Relaxed structures: Pbcn FeAl3Si2(001) on Fm-3m TiN(100)

1 cell of FeAl3Si2(001) on 4 of TiN(100), with [010] along [011]; the film is strained by −0.4% and −0.5% in the plane and +0.3% along its normal. The learned potential PET-MAD placed the film on the substrate, for up to three pairs of terminations. DFT then relaxed up to 6 Å on each side of the interface, with the rest of the substrate held and the rest of the film rigid, and the same atoms of each slab alone.

The interface (18 Al, 6 Fe, 24 N, 12 Si and 24 Ti atoms), relaxed in r2SCAN+rVV10:
84
Lattice="5.9858 0 0 0 5.9858 0 0 0 40.32" pbc="T T F"
N 0.001 0 7.386
N 2.994 0 7.386
N 0.001 2.993 7.386
N 2.994 2.993 7.386
Ti 1.496 1.494 7.569
Ti 4.489 1.494 7.569
Ti 1.496 4.487 7.569
Ti 4.489 4.487 7.569
N 1.496 1.495 9.549
N 4.489 1.495 9.549
N 1.496 4.488 9.549
N 4.489 4.488 9.549
Ti 2.991 2.991 9.57
Ti 5.984 2.991 9.57
Ti 2.991 5.984 9.57
Ti 5.984 5.984 9.57
Ti 1.494 1.496 11.65
Ti 4.487 1.496 11.65
Ti 1.494 4.489 11.65
Ti 4.487 4.489 11.65
N -0.001 2.992 11.679
N 2.992 2.992 11.679
N -0.001 5.984 11.679
N 2.992 5.984 11.679
N 1.495 1.496 13.752
N 4.488 1.496 13.752
Ti 2.989 2.998 13.804
Ti 5.984 2.996 13.803
N 1.494 4.489 13.771
N 4.487 4.489 13.771
Ti 2.991 5.981 13.803
Ti 5.982 5.98 13.805
Ti 1.484 1.502 15.862
Ti 4.478 1.491 15.862
N 0.001 2.997 15.864
N 2.989 2.998 15.924
Ti 1.502 4.503 15.912
Ti 4.494 4.476 15.912
N 2.994 5.983 15.864
N 5.982 5.98 15.924
Ti 3.008 0.067 17.902
Ti 0.015 2.926 17.902
Ti 5.965 0.061 18.027
N 1.502 1.486 17.956
N 4.495 1.507 17.956
Ti 2.972 2.932 18.028
N 1.505 4.511 18.057
N 4.498 4.468 18.057
Al 4.685 4.117 20.014
Al 1.692 4.863 20.014
Si 3.639 0.881 20.399
Si 0.645 2.115 20.4
Fe 5.712 0.043 21.15
Fe 2.719 2.953 21.149
Si 0.652 3.995 22.084
Si 3.644 4.986 22.085
Al 1.822 0.79 22.199
Al 4.814 2.205 22.2
Al 5.599 0.027 23.488
Al 2.606 2.968 23.489
Al 0.429 3.84 24.76
Al 3.427 5.133 24.766
Si 1.599 0.981 24.939
Si 4.584 2.004 24.946
Fe 5.546 0.002 25.837
Fe 2.554 2.995 25.839
Si 4.594 3.974 26.738
Si 1.589 4.993 26.735
Al 3.408 0.824 26.909
Al 0.434 2.168 26.911
Al 2.623 3.019 28.184
Al 5.607 5.971 28.181
Al 4.864 3.767 29.447
Al 1.869 5.224 29.441
Si 3.722 1.042 29.656
Si 0.729 1.956 29.654
Fe 2.763 3.021 30.515
Fe 5.755 5.964 30.514
Si 0.715 3.894 31.303
Si 3.698 5.09 31.306
Al 1.876 0.921 31.703
Al 4.872 2.075 31.7
Al 2.685 3.436 32.972
Al 5.668 5.532 32.97

The strained slab of Pbcn FeAl3Si2(001) alone (18 Al, 6 Fe and 12 Si atoms), relaxed in r2SCAN+rVV10:
36
Lattice="5.9858 0 0 0 5.9858 0 0 0 25.92" pbc="T T F"
Al 4.817 3.922 6.513
Al 1.824 5.066 6.512
Si 3.662 0.911 6.8
Si 0.668 2.092 6.8
Fe 5.712 0.037 7.593
Fe 2.719 2.965 7.592
Si 0.68 4.006 8.469
Si 3.672 4.982 8.47
Al 1.831 0.814 8.636
Al 4.823 2.189 8.638
Al 5.603 0.012 9.906
Al 2.61 2.989 9.907
Al 0.423 3.837 11.163
Al 3.421 5.142 11.169
Si 1.588 0.983 11.354
Si 4.573 2.007 11.36
Fe 5.535 0.005 12.251
Fe 2.543 2.998 12.254
Si 1.579 4.996 13.15
Si 4.583 3.977 13.152
Al 3.397 0.826 13.324
Al 0.423 2.171 13.326
Al 2.612 3.022 14.598
Al 5.596 5.974 14.595
Al 4.854 3.77 15.862
Al 1.858 5.227 15.855
Si 3.711 1.045 16.07
Si 0.718 1.959 16.069
Fe 2.752 3.024 16.93
Fe 5.744 5.967 16.929
Si 0.704 3.896 17.718
Si 3.687 5.093 17.721
Al 1.865 0.924 18.117
Al 4.861 2.078 18.114
Al 2.674 3.439 19.387
Al 5.658 5.534 19.385

The interface (18 Al, 6 Fe, 24 N, 12 Si and 24 Ti atoms), relaxed in r2SCAN+rVV10:
84
Lattice="5.9858 0 0 0 5.9858 0 0 0 38.4" pbc="T T F"
N 0.001 0 6.562
N 2.994 0 6.562
N 0.001 2.993 6.562
N 2.994 2.993 6.562
Ti 1.496 1.494 6.745
Ti 4.489 1.494 6.745
Ti 1.496 4.487 6.745
Ti 4.489 4.487 6.745
N 1.496 1.495 8.725
N 4.489 1.495 8.725
Ti 2.991 2.991 8.745
Ti 5.984 2.991 8.745
N 1.496 4.488 8.725
N 4.489 4.488 8.725
Ti 2.991 5.984 8.745
Ti 5.984 5.984 8.745
Ti 1.494 1.496 10.826
Ti 4.487 1.496 10.826
Ti 1.494 4.489 10.826
Ti 4.487 4.489 10.826
N -0.001 2.992 10.855
N 2.992 2.992 10.855
N -0.001 5.984 10.855
N 2.992 5.984 10.855
N 1.493 1.496 12.943
N 4.486 1.496 12.931
N 1.493 4.489 12.931
N 4.486 4.488 12.943
Ti 5.979 0.003 12.973
Ti 0 2.996 12.974
Ti 2.992 2.988 12.975
Ti 2.987 5.981 12.973
Ti 4.483 1.504 15.042
Ti 1.491 4.482 15.042
N 5.978 0.002 15.067
Ti 1.489 1.5 15.088
N 2.989 2.991 15.078
N 5.982 2.994 15.078
Ti 4.481 4.486 15.088
N 2.985 5.984 15.067
Ti 5.957 0.018 17.097
N 4.489 1.495 17.122
Ti 0.017 3.022 17.136
Ti 3.01 2.964 17.136
N 1.496 4.492 17.122
Ti 2.964 5.968 17.097
N 1.481 1.49 17.242
N 4.474 4.497 17.241
Al 4.473 4.591 19.15
Al 1.479 1.397 19.15
Al 3.675 2.367 20.309
Al 0.684 3.623 20.308
Si 5.481 0.565 20.542
Si 2.489 5.425 20.541
Fe 1.544 1.476 21.486
Fe 4.538 4.514 21.486
Si 5.506 2.507 22.319
Si 2.513 3.483 22.32
Al 3.657 0.672 22.498
Al 0.666 5.318 22.497
Al 1.45 1.487 23.813
Al 4.446 4.504 23.812
Al 5.221 2.321 25.094
Al 2.242 3.659 25.102
Si 3.398 0.507 25.277
Si 0.413 5.47 25.271
Fe 1.369 1.499 26.171
Fe 4.36 4.491 26.169
Si 3.408 2.478 27.069
Si 0.404 3.497 27.067
Al 5.235 0.671 27.243
Al 2.223 5.313 27.241
Al 1.437 1.503 28.516
Al 4.418 4.492 28.512
Al 3.66 2.295 29.764
Al 0.662 3.704 29.755
Si 5.491 0.492 29.952
Si 2.497 5.499 29.955
Fe 1.556 1.53 30.843
Fe 4.547 4.464 30.842
Si 5.494 2.432 31.62
Si 2.487 3.565 31.62
Al 3.675 0.608 31.894
Al 0.679 5.385 31.893

The strained slab of Pbcn FeAl3Si2(001) alone (18 Al, 6 Fe and 12 Si atoms), relaxed in r2SCAN+rVV10:
36
Lattice="5.9858 0 0 0 5.9858 0 0 0 25.92" pbc="T T F"
Al 1.51 1.088 6.524
Al 4.506 4.908 6.525
Al 3.665 2.427 7.793
Al 0.674 3.573 7.792
Si 5.467 0.644 8.128
Si 2.476 5.356 8.128
Fe 1.534 1.474 8.995
Fe 4.527 4.526 8.995
Si 5.499 2.538 9.835
Si 2.507 3.462 9.837
Al 3.639 0.697 10.026
Al 0.648 5.302 10.024
Al 1.425 1.485 11.319
Al 4.42 4.514 11.318
Al 5.195 2.325 12.59
Al 2.216 3.662 12.598
Si 3.373 0.511 12.773
Si 0.388 5.473 12.766
Fe 1.343 1.502 13.667
Fe 4.335 4.495 13.664
Si 3.383 2.481 14.565
Si 0.378 3.5 14.563
Al 5.209 0.675 14.738
Al 2.197 5.316 14.737
Al 1.412 1.506 16.012
Al 4.392 4.496 16.008
Al 3.634 2.298 17.259
Al 0.637 3.708 17.25
Si 5.465 0.495 17.448
Si 2.472 5.502 17.451
Fe 1.531 1.534 18.339
Fe 4.522 4.468 18.337
Si 5.468 2.435 19.116
Si 2.462 3.568 19.116
Al 3.65 0.611 19.39
Al 0.654 5.388 19.388

The interface (18 Al, 6 Fe, 24 N, 12 Si and 24 Ti atoms), relaxed in r2SCAN+rVV10:
84
Lattice="5.9858 0 0 0 5.9858 0 0 0 40.32" pbc="T T F"
N 0.001 0 6.948
N 2.994 0 6.948
N 0.001 2.993 6.948
N 2.994 2.993 6.948
Ti 1.496 1.494 7.13
Ti 4.489 1.494 7.13
Ti 1.496 4.487 7.13
Ti 4.489 4.487 7.13
N 1.496 1.495 9.111
N 4.489 1.495 9.111
Ti 2.991 2.991 9.131
Ti 5.984 2.991 9.131
N 1.496 4.488 9.111
N 4.489 4.488 9.111
Ti 2.991 5.984 9.131
Ti 5.984 5.984 9.131
Ti 1.494 1.496 11.211
Ti 4.487 1.496 11.211
N -0.001 2.992 11.241
N 2.992 2.992 11.241
Ti 1.494 4.489 11.211
Ti 4.487 4.489 11.211
N -0.001 5.984 11.241
N 2.992 5.984 11.241
N 1.497 1.497 13.316
N 4.49 1.497 13.313
N 1.497 4.488 13.329
N 4.491 4.487 13.316
Ti 0.004 2.993 13.36
Ti 2.992 2.994 13.359
Ti 0.003 5.982 13.358
Ti 2.99 5.983 13.357
Ti 1.498 1.491 15.433
Ti 4.492 1.492 15.418
Ti 4.489 4.493 15.432
N 0.008 0.002 15.469
N 0.003 2.996 15.472
N 2.993 2.993 15.467
Ti 1.503 4.495 15.477
N 2.997 5.981 15.459
Ti 3.056 0.032 17.494
Ti 5.96 0.051 17.505
N 1.507 1.505 17.522
Ti 3.023 2.934 17.498
Ti 5.937 2.974 17.493
N 4.502 4.481 17.513
N 4.496 1.506 17.581
N 1.498 4.487 17.586
Al 1.61 4.559 19.466
Al 0.708 0.865 20.52
Al 3.853 5.686 20.469
Si 2.688 2.601 20.777
Si 5.583 3.71 20.829
Fe 4.673 1.725 21.694
Fe 1.67 4.662 21.756
Si 2.642 0.666 22.495
Si 5.638 5.681 22.512
Al 0.815 2.514 22.715
Al 3.764 3.881 22.709
Al 4.558 1.708 24.002
Al 1.564 4.665 24.037
Al 2.359 0.863 25.308
Al 5.338 5.51 25.3
Si 0.531 2.673 25.477
Si 3.516 3.696 25.484
Fe 4.478 1.695 26.375
Fe 1.486 4.688 26.377
Si 0.521 0.7 27.273
Si 3.526 5.667 27.276
Al 2.34 2.516 27.447
Al 5.352 3.861 27.449
Al 4.547 1.694 28.735
Al 1.558 4.706 28.71
Al 0.793 0.88 30.016
Al 3.789 5.466 29.986
Si 2.622 2.705 30.19
Si 5.638 3.69 30.21
Fe 1.686 4.692 31.001
Fe 4.672 1.679 31.067
Si 2.663 0.784 31.876
Si 5.572 5.668 31.92
Al 0.761 2.553 32.197
Al 3.807 3.753 32.184
Al 1.581 4.964 33.421

The strained slab of Pbcn FeAl3Si2(001) alone (18 Al, 6 Fe and 12 Si atoms), relaxed in r2SCAN+rVV10:
36
Lattice="5.9858 0 0 0 5.9858 0 0 0 28" pbc="T T F"
Al 1.591 4.386 6.925
Al 0.768 0.85 8.208
Al 3.832 5.644 8.205
Si 2.667 2.571 8.481
Si 5.572 3.752 8.464
Fe 4.688 1.723 9.308
Fe 1.7 4.702 9.343
Si 2.65 0.693 10.187
Si 5.657 5.688 10.175
Al 0.807 2.545 10.357
Al 3.788 3.876 10.373
Al 4.596 1.705 11.643
Al 1.584 4.679 11.657
Al 2.391 0.871 12.93
Al 5.37 5.519 12.921
Si 0.562 2.682 13.098
Si 3.547 3.705 13.105
Fe 4.509 1.704 13.996
Fe 1.518 4.697 13.998
Si 0.553 0.709 14.894
Si 3.557 5.676 14.897
Al 2.372 2.525 15.069
Al 5.384 3.869 15.07
Al 1.59 4.715 16.331
Al 4.579 1.702 16.357
Al 0.824 0.889 17.637
Al 3.821 5.475 17.607
Si 2.654 2.714 17.812
Si 5.669 3.699 17.831
Fe 1.718 4.701 18.623
Fe 4.704 1.688 18.689
Si 2.695 0.792 19.498
Si 5.603 5.676 19.541
Al 0.793 2.562 19.818
Al 3.838 3.762 19.805
Al 1.612 4.972 21.042
